Relaxed structures from a DFT study of the gas-phase oxidative addition CuCl + H2 → CuH2Cl

They can include metastable forms and fragments. Learned potentials proposed many of the starting structures.

A free molecule (1 Cl, 1 Cu and 2 H atoms, triplet), relaxed in ωB97X-D3(BJ):
4
pbc="F F F"
Cu -0.154 -0.059 0.192
Cl 1.362 0.624 -1.073
H 0.14 -1.525 0.664
H -1.348 0.961 0.217
